Relaxed structures: P4/nmm ThOSe(001) on Fd-3m Ge(100)

1 cell of ThOSe(001) on 1 of Ge(100), with [010] along [011]; the film is strained by −0.7% and −0.7% in the plane and +1.0% along its normal. The learned potential PET-MAD placed the film on the substrate, for up to three pairs of terminations. DFT then relaxed up to 6 Å on each side of the interface, with the rest of the substrate held and the rest of the film rigid, and the same atoms of each slab alone.

The interface (16 Ge, 2 H, 8 O, 8 Se and 8 Th atoms), relaxed in r2SCAN+rVV10:
42
Lattice="4.0008 0 0 0 4.0008 0 0 0 64" pbc="T T F"
H 1.194 2.016 6.694
H 2.812 2.007 6.699
Ge 0.005 2.009 7.638
Ge 0.003 0.008 9.016
Ge 2.004 0.005 10.425
Ge 2.001 2.005 11.846
Ge 0 2 13.262
Ge 0 0 14.677
Ge 2 0 16.091
Ge 2 2 17.506
Ge 0 2 18.921
Ge 0 0 20.335
Ge 2 0 21.75
Ge 2 2 23.164
Ge 0 2 24.587
Ge 4 4 26.007
Ge 1.999 3.996 27.456
Ge 2.024 1.994 28.943
Se 0.057 0.016 30.691
Th 2.058 2.014 32.056
O 2.059 0.015 33.382
O 0.059 2.015 33.381
Th 0.059 0.015 34.719
Se 2.059 2.015 35.956
Se 0.059 0.015 37.909
Th 2.059 2.015 39.15
O 2.059 0.015 40.489
O 0.059 2.015 40.491
Th 0.059 0.015 41.829
Se 2.059 2.015 43.069
Se 0.059 0.015 45.022
Th 2.059 2.015 46.263
O 2.059 0.015 47.602
O 0.059 2.015 47.604
Th 0.059 0.015 48.942
Se 2.059 2.015 50.182
Se 0.059 0.015 52.135
Th 2.058 2.016 53.352
O 2.062 0.017 54.689
O 0.063 2.016 54.69
Th 0.056 0.015 55.996
Se 2.056 2.019 57.288

The strained slab of P4/nmm ThOSe(001) alone (8 O, 8 Se and 8 Th atoms), relaxed in r2SCAN+rVV10:
24
Lattice="4.0008 0 0 0 4.0008 0 0 0 40.32" pbc="T T F"
Se 0.064 0.016 6.85
Th 2.064 2.016 8.176
O 2.064 0.016 9.505
O 0.064 2.015 9.505
Th 0.063 0.015 10.838
Se 2.064 2.015 12.071
Se 0.063 0.015 14.024
Th 2.064 2.016 15.265
O 2.064 0.015 16.604
O 0.063 2.015 16.606
Th 0.063 0.015 17.945
Se 2.064 2.015 19.185
Se 0.063 0.015 21.138
Th 2.064 2.016 22.379
O 2.064 0.015 23.718
O 0.063 2.015 23.72
Th 0.063 0.015 25.058
Se 2.064 2.015 26.298
Se 0.063 0.015 28.251
Th 2.062 2.016 29.467
O 2.066 0.017 30.804
O 0.067 2.016 30.806
Th 0.061 0.016 32.112
Se 2.061 2.019 33.403
